Relaxed structures from a DFT study of Be on C's site in SiC (P63mc)

They can include metastable forms and reference structures, such as a clean host or a free molecule. Learned potentials proposed many of the starting structures, and made any amorphous part.

A periodic cell (BeC47Si48, charge +2, net moment 2 μB), relaxed in DD-RSH-CAM:
96
Lattice="0 0 10.0772 9.2335 5.3309 0 0 10.6619 0" pbc="T T T"
Si 4.612 2.666 0.004
Si 3.068 5.347 0.006
Si 6.134 5.322 0.004
Si 1.517 7.994 0.006
Si 4.61 7.981 0.004
Si 7.678 7.988 0
Si 6.15 10.649 0.006
Si 9.213 10.669 0.004
Si 7.67 13.31 0.004
Be 1.486 0.901 1.259
C 1.55 2.634 1.863
C 4.622 2.669 1.895
C 3.058 5.333 1.895
C 6.162 5.327 1.892
C 7.69 7.945 1.892
C 1.481 8.016 1.897
C 4.585 7.991 1.894
C 6.112 10.631 1.895
C 9.213 10.632 1.894
C 2.987 10.689 1.871
C 7.672 13.28 1.891
Si 1.523 4.448 2.528
Si 4.614 4.448 2.534
Si 3.049 7.113 2.536
Si 6.132 7.092 2.538
Si 4.579 9.753 2.53
Si 7.673 9.751 2.536
Si 6.141 12.413 2.535
Si 9.203 12.41 2.535
Si 3.138 1.816 2.588
Si 9.223 7.157 2.617
Si 1.459 9.74 2.636
Si 7.666 15.03 2.552
C 3.066 1.774 4.444
C 1.521 4.425 4.413
C 4.598 4.436 4.419
C 3.054 7.1 4.421
C 6.134 7.1 4.424
C 4.584 9.77 4.415
C 7.671 9.762 4.42
C 6.136 12.427 4.421
C 9.213 12.425 4.423
C 7.671 15.087 4.441
C 9.216 7.102 4.462
C 1.518 9.762 4.477
Si 3.061 5.324 5.044
Si 6.13 5.324 5.049
Si 4.593 7.988 5.045
Si 9.213 10.649 5.046
Si 6.134 10.654 5.045
Si 1.53 2.667 5.067
Si 4.616 2.667 5.059
Si 9.202 5.316 5.071
Si 1.518 7.967 5.064
Si 7.659 7.998 5.058
Si 3.066 10.657 5.067
Si 7.675 13.306 5.054
C 4.606 2.663 6.938
C 3.062 5.328 6.93
C 6.136 5.324 6.932
C 1.523 7.983 6.941
C 4.601 7.99 6.931
C 7.672 7.994 6.935
C 6.137 10.654 6.931
C 9.217 10.656 6.931
C 7.676 13.315 6.936
C 1.524 2.663 6.952
C 9.215 5.326 6.956
C 3.061 10.656 6.953
Si 7.663 6.22 7.547
Si 1.525 0.887 7.553
Si 3.076 3.559 7.554
Si 6.146 3.55 7.565
Si 1.523 6.208 7.568
Si 4.601 6.215 7.562
Si 3.064 8.867 7.555
Si 6.135 8.881 7.566
Si 9.207 8.888 7.551
Si 4.611 11.55 7.558
Si 7.677 11.539 7.563
Si 9.214 14.196 7.552
C 7.653 6.228 9.437
C 9.206 8.893 9.45
C 9.214 14.19 9.448
C 1.544 0.901 9.489
C 3.087 3.571 9.451
C 6.146 3.55 9.462
C 1.523 6.218 9.467
C 4.605 6.215 9.46
C 3.066 8.864 9.454
C 6.143 8.878 9.465
C 7.678 11.542 9.46
C 4.622 11.553 9.456
Si 1.533 2.756 10.001
Si 9.145 5.298 9.99
Si 3.131 10.619 10.013

A periodic cell (BeC47Si48, charge +1, net moment 1 μB), relaxed in DD-RSH-CAM:
96
Lattice="0 0 10.0772 9.2335 5.3309 0 0 10.6619 0" pbc="T T T"
Si 0.009 5.326 0.003
Si 6.154 5.313 0.004
Si 4.627 7.99 0
Si 4.625 13.322 0.002
Si 7.689 13.307 0
Be 8.914 5.503 1.782
C 1.616 2.752 1.881
C 0.003 5.323 1.893
C 6.122 5.321 1.891
C 3.08 5.37 1.885
C 1.507 8.016 1.877
C 4.623 7.994 1.889
C 7.707 7.971 1.887
C 6.133 10.621 1.885
C 3.07 10.678 1.877
C 7.651 13.222 1.887
C 4.625 13.323 1.891
Si 3.095 1.796 2.526
Si 4.595 4.441 2.529
Si 1.564 4.494 2.525
Si 3.088 7.125 2.524
Si 6.161 7.087 2.538
Si 1.59 9.765 2.55
Si 4.615 9.754 2.523
Si 7.695 9.774 2.531
Si 6.129 12.385 2.525
Si 9.215 12.423 2.527
Si 0.123 1.982 2.608
Si 7.563 14.927 2.597
C 3.078 1.78 4.416
C 4.606 4.439 4.418
C 1.542 4.453 4.416
C 3.079 7.113 4.411
C 6.162 7.098 4.426
C 1.527 9.781 4.415
C 4.613 9.767 4.411
C 7.693 9.773 4.418
C 6.147 12.423 4.417
C 9.228 12.435 4.418
C 0.015 1.81 4.462
C 7.661 15.069 4.47
Si 0.002 5.329 5.045
Si 3.078 5.337 5.044
Si 9.213 5.333 5.024
Si 1.536 7.986 5.031
Si 4.619 7.994 5.042
Si 3.087 10.668 5.032
Si 6.151 10.654 5.044
Si 4.62 13.324 5.044
Si 1.562 2.687 5.062
Si 6.139 5.32 5.055
Si 7.69 8.006 5.053
Si 7.681 13.297 5.061
C 1.557 2.68 6.933
C 0.005 5.326 6.931
C 3.085 5.333 6.929
C 6.152 5.324 6.938
C 1.548 7.992 6.914
C 4.623 7.991 6.928
C 7.699 7.996 6.936
C 6.16 10.65 6.93
C 0.005 10.658 6.921
C 3.09 10.655 6.912
C 4.625 13.323 6.93
C 7.691 13.304 6.935
Si 7.69 6.218 7.53
Si 0.003 8.857 7.517
Si 3.086 8.881 7.55
Si 1.568 11.562 7.511
Si 0.01 3.553 7.56
Si 3.097 3.56 7.564
Si 1.546 6.214 7.557
Si 4.621 6.219 7.565
Si 6.159 8.878 7.564
Si 4.629 11.546 7.555
Si 7.699 11.533 7.567
Si 6.162 14.207 7.563
C 0.01 8.839 9.411
C 3.088 8.882 9.449
C 1.593 11.57 9.401
C 0.015 3.549 9.455
C 3.098 3.56 9.455
C 1.548 6.214 9.453
C 4.628 6.218 9.456
C 7.693 6.217 9.45
C 6.168 8.873 9.457
C 4.632 11.546 9.451
C 7.703 11.533 9.457
C 6.166 14.207 9.457
Si 0.059 10.638 9.799
Si 1.559 2.68 10.069
Si 3.089 5.335 10.076
Si 1.551 7.987 10.061
Si 7.714 7.996 10.073
Si 6.162 10.647 10.076
Si 3.098 10.659 10.06

A periodic cell (BeC47Si48, charge -1, atomic moments summing to 0.6 μB), relaxed in r2SCAN:
96
Lattice="0 0 10.0772 9.2335 5.3309 0 0 10.6619 0" pbc="T T T"
Si 6.169 5.341 0.004
Si 1.541 7.997 0.001
Si 4.618 8.001 0
Si 7.708 13.347 0.006
C 1.536 2.677 1.878
C -0.001 5.333 1.885
C 3.073 5.311 1.881
C 6.105 5.329 1.894
C 1.579 7.913 1.883
C 4.614 7.995 1.885
C 7.638 8.061 1.876
Be 0.02 10.626 1.875
C 3.129 10.651 1.882
C 6.16 10.673 1.881
C 4.607 13.321 1.885
C 7.682 13.317 1.895
Si 1.538 4.444 2.506
Si 4.591 4.431 2.511
Si 0.001 7.114 2.516
Si 3.095 7.072 2.511
Si 6.145 7.105 2.512
Si 9.164 7.198 2.511
Si 1.618 9.68 2.532
Si 4.638 9.773 2.506
Si 7.681 9.805 2.509
Si 3.063 12.421 2.508
Si 6.145 12.434 2.511
Si 7.612 4.43 2.606
C 1.536 4.444 4.401
C 4.606 4.435 4.409
C 3.086 7.095 4.409
C 6.157 7.102 4.411
C 9.224 7.125 4.416
C 1.571 9.745 4.445
C 4.628 9.766 4.403
C 7.694 9.778 4.406
C 3.07 12.429 4.407
C 6.148 12.432 4.408
C 9.232 12.443 4.416
C 7.651 4.419 4.48
Si 1.532 2.668 5.023
Si 0 5.333 5.031
Si 3.075 5.325 5.034
Si 1.552 7.986 5.044
Si 4.62 7.992 5.031
Si 7.693 8.002 5.034
Si 0.002 10.65 5.001
Si 3.088 10.646 5.033
Si 6.157 10.659 5.033
Si 4.61 13.321 5.03
Si 6.136 5.325 5.054
Si 7.682 13.315 5.053
C 0.007 0.003 6.905
C 1.543 2.677 6.902
C 0.001 5.332 6.921
C 3.079 5.329 6.922
C 6.143 5.334 6.928
C 1.547 7.986 6.925
C 4.618 7.996 6.921
C 7.691 8.008 6.914
C 3.098 10.66 6.911
C 6.161 10.666 6.921
C 4.62 13.328 6.92
C 7.694 13.32 6.931
Si 0.003 3.554 7.547
Si 7.689 6.228 7.531
Si 0.007 8.881 7.542
Si 1.561 11.56 7.517
Si 3.081 3.554 7.552
Si 6.158 3.557 7.559
Si 1.541 6.216 7.558
Si 4.614 6.222 7.562
Si 3.08 8.887 7.553
Si 6.154 8.89 7.553
Si 4.622 11.553 7.556
Si 7.7 11.552 7.563
C 1.596 0.922 9.377
C 0.002 3.556 9.444
C 3.088 3.561 9.444
C 1.544 6.215 9.447
C 7.68 6.243 9.4
C 0.011 8.88 9.419
C 3.08 8.889 9.448
C 6.152 8.898 9.443
C 4.631 11.558 9.446
C 6.163 3.563 9.453
C 4.619 6.225 9.453
C 7.703 11.559 9.454
Si 0.043 0.052 9.971
Si 1.546 2.666 10.065
Si 4.623 2.669 10.076
Si 0.003 5.332 10.076
Si 3.083 5.332 10.076
Si 7.688 8.002 10.067
Si 3.086 10.668 10.073
Si 6.163 10.672 10.076
